Relaxed structures: P6422 TaSi2(10-10) on Pm-3m Ca3SnO(110)

3 cells of TaSi2(10-10) on 3 of Ca3SnO(110), with [1-21-3] along [1-11]; the film is strained by +3.8% and +0.9% in the plane and −0.8% along its normal. The learned potential PET-MAD placed the film on the substrate, for up to three pairs of terminations. DFT then relaxed up to 6 Å on each side of the interface, with the rest of the substrate held and the rest of the film rigid, and the same atoms of each slab alone.

The interface (63 Ca, 21 O, 54 Si, 21 Sn and 27 Ta atoms), relaxed in r2SCAN+rVV10:
186
Lattice="4.8088 6.8006 0 -9.6175 6.8006 0 0 0 50.4" pbc="T T F"
Ca -7.22 5.445 7.374
Ca -2.411 5.445 7.374
Ca 2.397 5.445 7.374
Ca -0.003 3.309 8.683
O -2.411 3.603 8.728
O 2.398 3.603 8.728
Ca -4.812 10.11 8.683
Ca -0.003 10.11 8.683
O -2.411 10.403 8.728
Sn -4.813 6.731 8.779
Sn -0.004 6.731 8.779
Sn -4.813 13.532 8.779
Ca -7.214 8.42 10.216
Ca -2.405 8.42 10.216
Ca 2.404 8.42 10.216
Ca -2.405 5.021 10.558
Ca 2.404 5.021 10.558
Ca -2.405 11.822 10.558
Ca -0.001 0.031 12.121
Sn -0.003 3.364 12.138
Ca -4.81 6.832 12.121
Ca -0.001 6.832 12.121
Sn -4.811 10.164 12.138
Sn -0.003 10.164 12.138
O -7.216 6.799 12.151
O -2.407 6.799 12.151
O 2.401 6.799 12.151
Ca -2.404 1.7 13.809
Ca -7.213 5.1 13.809
Ca -2.404 5.101 13.809
Ca 2.404 5.1 13.809
Ca -7.213 8.501 13.809
Ca -2.404 8.501 13.809
Sn 0 0 15.509
Ca -4.809 3.4 15.509
O -2.404 3.4 15.509
Ca 0 3.4 15.509
O 2.404 3.4 15.509
Sn -4.809 6.801 15.509
Sn 0 6.801 15.509
Ca -4.809 10.201 15.509
O -2.404 10.201 15.509
Ca -2.404 1.7 17.21
Ca -7.213 5.1 17.21
Ca -2.404 5.101 17.21
Ca 2.404 5.1 17.21
Ca -7.213 8.501 17.21
Ca -2.404 8.501 17.21
Ca 0 0 18.91
Sn -4.809 3.4 18.91
Sn 0 3.4 18.91
O -7.213 6.801 18.91
Ca -4.809 6.801 18.91
O -2.404 6.801 18.91
Ca 0 6.801 18.91
O 2.404 6.801 18.91
Sn -4.809 10.201 18.91
Ca -2.404 1.7 20.61
Ca -7.213 5.101 20.61
Ca -2.404 5.101 20.61
Ca 2.404 5.1 20.61
Ca -7.213 8.501 20.61
Ca -2.404 8.501 20.61
Sn 0 0 22.31
Ca -4.809 3.4 22.31
O -2.404 3.4 22.31
Ca 0 3.4 22.31
O 2.404 3.4 22.31
Sn -4.809 6.801 22.31
Sn 0 6.801 22.31
Ca -4.809 10.201 22.31
O -2.404 10.201 22.31
Ca -2.404 1.7 24.01
Ca -7.213 5.1 24.01
Ca -2.404 5.101 24.01
Ca 2.404 5.1 24.01
Ca -7.213 8.501 24.01
Ca -2.404 8.501 24.01
O -7.198 6.781 25.626
Ca 4.766 6.783 25.625
Sn -4.781 3.411 25.694
Sn 0.052 3.413 25.713
Ca -4.788 6.766 25.712
O -2.388 6.808 25.704
O 2.389 6.799 25.69
Ca 0.022 6.913 25.724
Sn -4.899 10.138 25.739
Ca -2.252 5.056 27.309
Ca -7.265 8.344 27.331
Ca -2.485 11.747 27.255
Ca 2.322 5.14 27.432
Ca -2.301 1.79 27.543
Ca -2.473 8.443 27.61
Sn -9.436 6.703 28.738
O -2.491 10.235 28.877
O -2.3 3.657 29.019
Ca -4.796 3.465 29.169
Sn -4.958 6.721 29.168
Sn 0.11 7.076 29.203
Ca -5.052 9.956 29.441
Ca -0.096 3.054 29.746
O 2.309 3.799 29.967
Ca -2.228 5.43 30.509
Ca 2.811 6.341 30.549
Ca -2.743 11.614 30.536
Ta 2.278 3.867 31.948
Ta -5.523 6.536 31.942
Ta 0.577 8.401 31.941
Si -1.692 1.598 32.532
Si -0.173 4.342 32.523
Si -4.851 10.587 32.494
Si -4.971 4.022 32.627
Si -8.047 6.776 32.634
Si -1.802 8.913 32.561
Si -3.371 5.94 32.987
Si 1.464 6.19 33.13
Si -6.461 8.615 33.183
Ta 0.586 2.141 33.891
Ta -2.408 3.691 33.899
Ta 4.014 5.953 33.912
Ta -1.002 6.729 33.92
Ta -2.632 11.218 33.887
Ta -3.988 8.246 33.962
Si 2.3 4.049 34.713
Si -5.725 6.296 34.67
Si 0.695 8.628 34.669
Si -1.63 1.466 35.26
Si -0.218 4.381 35.269
Si -8.207 6.643 35.276
Si -1.781 8.952 35.267
Si -4.811 10.548 35.279
Si -3.209 6.017 35.377
Ta 1.487 6.323 35.932
Ta -4.912 4.066 35.992
Ta -6.506 8.592 35.966
Si 0.542 2.217 36.585
Si -2.345 3.651 36.583
Si 4.057 5.917 36.58
Si -1.048 6.769 36.591
Si -3.953 8.181 36.604
Si -2.67 11.287 36.576
Si 2.301 4.062 37.264
Si -5.713 6.334 37.28
Si 0.704 8.597 37.263
Ta -1.577 1.42 38.004
Ta -0.227 4.446 38.006
Ta -3.179 5.954 38.004
Ta -8.242 6.713 38.006
Ta -1.83 8.98 38.006
Ta -4.782 10.488 38.004
Si -4.906 4.066 38.758
Si 1.505 6.332 38.758
Si -6.509 8.599 38.758
Si 0.609 2.135 39.36
Si -2.407 3.732 39.363
Si 4.005 5.999 39.363
Si -0.994 6.669 39.36
Si -4.01 8.266 39.363
Si -2.597 11.202 39.36
Ta 2.303 4.066 40.01
Ta -5.711 6.333 40.01
Ta 0.7 8.6 40.01
Si -1.506 1.373 40.61
Si -0.295 4.492 40.612
Si -3.109 5.907 40.61
Si -8.31 6.759 40.612
Si -1.898 9.026 40.612
Si -4.712 10.44 40.61
Si -4.908 4.062 41.399
Si 1.504 6.328 41.399
Si -6.511 8.595 41.399
Ta 0.574 2.234 42.049
Ta -1.029 6.768 42.049
Ta -2.632 11.302 42.049
Ta -2.374 3.632 42.052
Ta 4.037 5.898 42.052
Ta -3.977 8.165 42.052
Si 2.305 4.063 42.734
Si -5.71 6.33 42.734
Si 0.702 8.597 42.734
Si -1.693 1.221 43.112
Si -0.101 4.649 43.112
Si -3.296 5.755 43.112
Si -8.116 6.916 43.112
Si -1.704 9.182 43.112
Si -4.899 10.289 43.112

The strained slab of P6422 TaSi2(10-10) alone (54 Si and 27 Ta atoms), relaxed in r2SCAN+rVV10:
81
Lattice="4.8088 6.8006 0 -9.6175 6.8006 0 0 0 24" pbc="T T F"
Ta 2.298 4.083 6.491
Ta -5.716 6.35 6.491
Ta 0.696 8.617 6.491
Si -1.649 1.543 6.878
Si -0.165 4.361 6.879
Si -3.252 6.077 6.878
Si -8.18 6.628 6.879
Si -1.768 8.894 6.879
Si -4.855 10.611 6.878
Si -4.915 4.083 7.476
Si 1.497 6.349 7.476
Si -6.518 8.616 7.476
Ta 0.581 2.171 8.239
Ta -2.396 3.731 8.24
Ta 4.016 5.998 8.24
Ta -1.022 6.705 8.239
Ta -3.999 8.265 8.24
Ta -2.625 11.239 8.239
Si 2.299 4.084 9.066
Si -5.716 6.351 9.066
Si 0.696 8.618 9.066
Si -1.612 1.504 9.611
Si -0.203 4.399 9.612
Si -3.215 6.037 9.611
Si -8.218 6.666 9.612
Si -1.806 8.932 9.612
Si -4.818 10.571 9.611
Ta -4.915 4.084 10.295
Ta 1.497 6.351 10.295
Ta -6.518 8.618 10.295
Si 0.533 2.239 10.923
Si -2.347 3.662 10.923
Si 4.064 5.929 10.923
Si -1.07 6.773 10.923
Si -3.95 8.196 10.923
Si -2.672 11.307 10.923
Si 2.299 4.084 11.622
Si -5.716 6.351 11.622
Si 0.696 8.618 11.622
Ta -1.582 1.438 12.34
Ta -0.232 4.463 12.343
Ta -3.185 5.971 12.34
Ta -8.247 6.73 12.343
Ta -1.835 8.997 12.343
Ta -4.788 10.505 12.34
Si -4.912 4.083 13.094
Si 1.5 6.35 13.094
Si -6.515 8.616 13.094
Si 0.603 2.152 13.696
Si -2.413 3.749 13.699
Si 3.999 6.016 13.699
Si -1 6.686 13.696
Si -4.015 8.283 13.699
Si -2.602 11.22 13.696
Ta 2.298 4.084 14.346
Ta -5.717 6.351 14.346
Ta 0.695 8.617 14.346
Si -1.511 1.39 14.947
Si -0.3 4.509 14.948
Si -3.114 5.924 14.947
Si -8.315 6.776 14.948
Si -1.903 9.043 14.948
Si -4.717 10.458 14.947
Si -4.913 4.079 15.735
Si 1.498 6.346 15.735
Si -6.516 8.613 15.735
Ta 0.568 2.251 16.385
Ta -2.38 3.649 16.388
Ta 4.032 5.916 16.388
Ta -1.035 6.785 16.385
Ta -3.982 8.183 16.388
Ta -2.638 11.319 16.385
Si 2.299 4.08 17.07
Si -5.715 6.347 17.07
Si 0.696 8.614 17.07
Si -1.699 1.238 17.448
Si -0.106 4.666 17.448
Si -3.302 5.772 17.448
Si -8.121 6.933 17.448
Si -1.709 9.2 17.448
Si -4.904 10.306 17.448

The interface (63 Ca, 21 O, 54 Si, 21 Sn and 27 Ta atoms), relaxed in r2SCAN+rVV10:
186
Lattice="4.8088 6.8006 0 -9.6175 6.8006 0 0 0 50.4" pbc="T T F"
Ca -7.22 5.445 7.362
Ca -2.411 5.445 7.362
Ca 2.397 5.445 7.362
Ca -0.003 3.309 8.672
O -2.411 3.603 8.716
O 2.398 3.603 8.716
Ca -4.812 10.11 8.672
Ca -0.003 10.11 8.672
O -2.411 10.403 8.716
Sn -4.813 6.731 8.768
Sn -0.004 6.731 8.768
Sn -4.813 13.532 8.768
Ca -7.214 8.42 10.204
Ca -2.405 8.42 10.204
Ca 2.404 8.42 10.204
Ca -2.405 5.021 10.547
Ca 2.404 5.021 10.547
Ca -2.405 11.822 10.547
Ca -0.001 0.031 12.109
Sn -0.003 3.364 12.126
O -7.216 6.799 12.139
Ca -4.81 6.832 12.109
O -2.407 6.799 12.139
Ca -0.001 6.832 12.109
O 2.401 6.799 12.139
Sn -4.811 10.164 12.126
Sn -0.003 10.164 12.126
Ca -2.404 1.7 13.798
Ca -7.213 5.1 13.798
Ca -2.404 5.101 13.798
Ca 2.404 5.1 13.798
Ca -7.213 8.501 13.798
Ca -2.404 8.501 13.798
Sn 0 0 15.498
Ca -4.809 3.4 15.498
O -2.404 3.4 15.498
Ca 0 3.4 15.498
O 2.404 3.4 15.498
Sn -4.809 6.801 15.498
Sn 0 6.801 15.498
Ca -4.809 10.201 15.498
O -2.404 10.201 15.498
Ca -2.404 1.7 17.198
Ca -7.213 5.1 17.198
Ca -2.404 5.101 17.198
Ca 2.404 5.1 17.198
Ca -7.213 8.501 17.198
Ca -2.404 8.501 17.198
Ca 0 0 18.898
Sn -4.809 3.4 18.898
Sn 0 3.4 18.898
O -7.213 6.801 18.898
Ca -4.809 6.801 18.898
O -2.404 6.801 18.898
Ca 0 6.801 18.898
O 2.404 6.801 18.898
Sn -4.809 10.201 18.898
Ca -2.404 1.7 20.598
Ca -7.213 5.101 20.598
Ca -2.404 5.101 20.598
Ca 2.404 5.1 20.598
Ca -7.213 8.501 20.598
Ca -2.404 8.501 20.598
Sn 0 0 22.299
Ca -4.809 3.4 22.299
O -2.404 3.4 22.299
Ca 0 3.4 22.299
O 2.404 3.4 22.299
Sn -4.809 6.801 22.299
Sn 0 6.801 22.299
Ca -4.809 10.201 22.299
O -2.404 10.201 22.299
Ca -2.404 1.7 23.999
Ca -7.213 5.1 23.999
Ca -2.404 5.101 23.999
Ca 2.404 5.1 23.999
Ca -7.213 8.501 23.999
Ca -2.404 8.501 23.999
O -2.405 6.787 25.64
Sn -0.009 10.159 25.636
Ca 0.005 0.034 25.709
Sn -0.005 3.35 25.685
O -7.192 6.804 25.673
Ca -0.016 6.796 25.685
O 2.393 6.79 25.703
Ca -4.799 6.868 25.676
Sn -4.818 10.215 25.675
Ca -2.464 4.946 27.227
Ca -2.367 11.774 27.221
Ca 2.372 5 27.334
Ca -2.392 8.518 27.529
Ca -7.188 8.537 27.6
Ca 2.326 8.456 27.582
O -2.508 3.459 28.943
O -2.381 10.354 28.935
O 2.384 3.559 29.035
Sn -0.097 6.649 29.006
Sn -4.728 6.898 28.961
Sn -4.807 13.591 29.084
Ca -0.033 3.228 29.445
Ca -4.8 10.062 29.539
Ca -0.1 9.809 29.649
Ca -7.09 5.489 30.244
Ca -2.599 5.262 30.263
Ca 2.241 5.336 30.593
Si -3.934 7.512 31.751
Si -8.484 7.848 31.806
Si -4.886 12.289 31.808
Si -0.307 5.87 31.887
Si -2.079 2.903 32.11
Si -1.903 10.21 32.12
Si -5.169 5.481 32.544
Si 1.205 7.731 32.528
Si -6.837 9.824 32.527
Ta 0.296 3.55 33.151
Ta 3.713 7.416 33.238
Ta -1.304 8.015 33.239
Ta -4.295 9.666 33.18
Ta -2.668 5.185 33.281
Ta -7.664 5.791 33.32
Si 2.034 5.459 33.939
Si -4.405 3.187 33.976
Si -5.97 7.723 33.963
Si -5.118 11.944 34.538
Si -1.893 2.893 34.602
Si -0.448 5.776 34.588
Si -3.501 7.437 34.571
Si -8.498 8.053 34.553
Si -2.092 10.321 34.612
Ta -5.174 5.466 35.288
Ta 1.207 7.734 35.277
Ta -6.798 9.997 35.26
Si 0.274 3.614 35.873
Si -2.631 5.051 35.91
Si -7.745 5.894 35.925
Si 3.778 7.313 35.894
Si -1.343 8.154 35.903
Si -4.245 9.586 35.879
Si 2.027 5.463 36.537
Si -5.997 7.741 36.546
Si -4.396 3.197 36.563
Ta -1.861 2.821 37.296
Ta -0.511 5.847 37.299
Ta -3.464 7.355 37.296
Ta -8.526 8.114 37.299
Ta -2.114 10.381 37.299
Ta -5.067 11.889 37.296
Si -5.19 5.467 38.045
Si 1.221 7.734 38.045
Si -6.793 10.001 38.045
Si 0.306 3.519 38.678
Si -2.674 5.149 38.679
Si -7.709 5.786 38.678
Si 3.738 7.416 38.679
Si -1.297 8.053 38.678
Si -4.277 9.683 38.679
Ta -4.392 3.201 39.312
Ta 2.02 5.467 39.312
Ta -5.995 7.734 39.312
Si -1.831 2.781 39.99
Si -0.54 5.881 39.99
Si -3.434 7.315 39.99
Si -8.555 8.148 39.99
Si -2.143 10.415 39.99
Si -5.037 11.848 39.99
Si -5.193 5.466 40.535
Si 1.219 7.733 40.535
Si -6.796 9.999 40.535
Ta 0.295 3.575 41.371
Ta -2.668 5.089 41.373
Ta -7.72 5.842 41.371
Ta 3.744 7.356 41.373
Ta -1.308 8.109 41.371
Ta -4.271 9.623 41.373
Si -4.39 3.194 42.13
Si 2.022 5.461 42.13
Si -5.993 7.728 42.13
Si -1.807 2.727 42.73
Si -0.539 5.938 42.718
Si -3.41 7.26 42.73
Si -8.553 8.205 42.718
Si -2.142 10.472 42.718
Si -5.013 11.794 42.73
Ta -5.183 5.467 43.091
Ta 1.228 7.734 43.091
Ta -6.786 10.001 43.091

The strained slab of P6422 TaSi2(10-10) alone (54 Si and 27 Ta atoms), relaxed in r2SCAN+rVV10:
81
Lattice="4.8088 6.8006 0 -9.6175 6.8006 0 0 0 24" pbc="T T F"
Si -2.105 2.88 6.467
Si -0.267 5.799 6.468
Si -3.707 7.413 6.467
Si -8.282 8.066 6.467
Si -1.87 10.333 6.468
Si -5.31 11.947 6.467
Si -5.194 5.474 6.937
Si 1.218 7.74 6.937
Si -6.797 10.007 6.938
Ta 0.298 3.533 7.57
Ta -2.671 5.145 7.57
Ta -7.717 5.8 7.57
Ta 3.74 7.412 7.57
Ta -1.305 8.067 7.57
Ta -4.274 9.679 7.57
Si -4.393 3.207 8.28
Si 2.018 5.473 8.28
Si -5.996 7.74 8.28
Si -1.879 2.879 8.976
Si -0.496 5.8 8.978
Si -3.482 7.413 8.976
Si -8.511 8.067 8.978
Si -2.099 10.334 8.978
Si -5.085 11.947 8.976
Ta -5.194 5.474 9.647
Ta 1.217 7.741 9.647
Ta -6.797 10.008 9.648
Si 0.271 3.634 10.258
Si -2.646 5.048 10.258
Si -7.743 5.901 10.258
Si 3.766 7.314 10.258
Si -1.332 8.168 10.258
Si -4.249 9.581 10.258
Si -4.394 3.207 10.918
Si 2.018 5.474 10.918
Si -5.997 7.741 10.918
Ta -1.863 2.828 11.659
Ta -0.513 5.854 11.662
Ta -3.466 7.362 11.659
Ta -8.528 8.121 11.662
Ta -2.116 10.388 11.662
Ta -5.069 11.896 11.659
Si -5.192 5.474 12.408
Si 1.219 7.741 12.408
Si -6.795 10.008 12.408
Si 0.304 3.526 13.042
Si -2.676 5.156 13.042
Si -7.711 5.793 13.042
Si 3.736 7.423 13.042
Si -1.299 8.06 13.042
Si -4.279 9.69 13.042
Ta -4.394 3.208 13.675
Ta 2.018 5.474 13.675
Ta -5.997 7.741 13.675
Si -1.834 2.788 14.354
Si -0.542 5.888 14.353
Si -3.437 7.322 14.354
Si -8.557 8.155 14.353
Si -2.145 10.422 14.353
Si -5.039 11.855 14.354
Si -5.195 5.473 14.898
Si 1.217 7.739 14.898
Si -6.798 10.006 14.898
Ta 0.293 3.582 15.734
Ta -2.67 5.096 15.736
Ta -7.722 5.849 15.734
Ta 3.742 7.363 15.736
Ta -1.31 8.116 15.734
Ta -4.273 9.63 15.736
Si -4.392 3.201 16.494
Si 2.019 5.468 16.494
Si -5.995 7.735 16.494
Si -1.809 2.734 17.093
Si -0.541 5.945 17.081
Si -3.412 7.267 17.093
Si -8.555 8.212 17.081
Si -2.144 10.479 17.081
Si -5.015 11.801 17.093
Ta -5.185 5.474 17.454
Ta 1.226 7.741 17.454
Ta -6.788 10.008 17.454
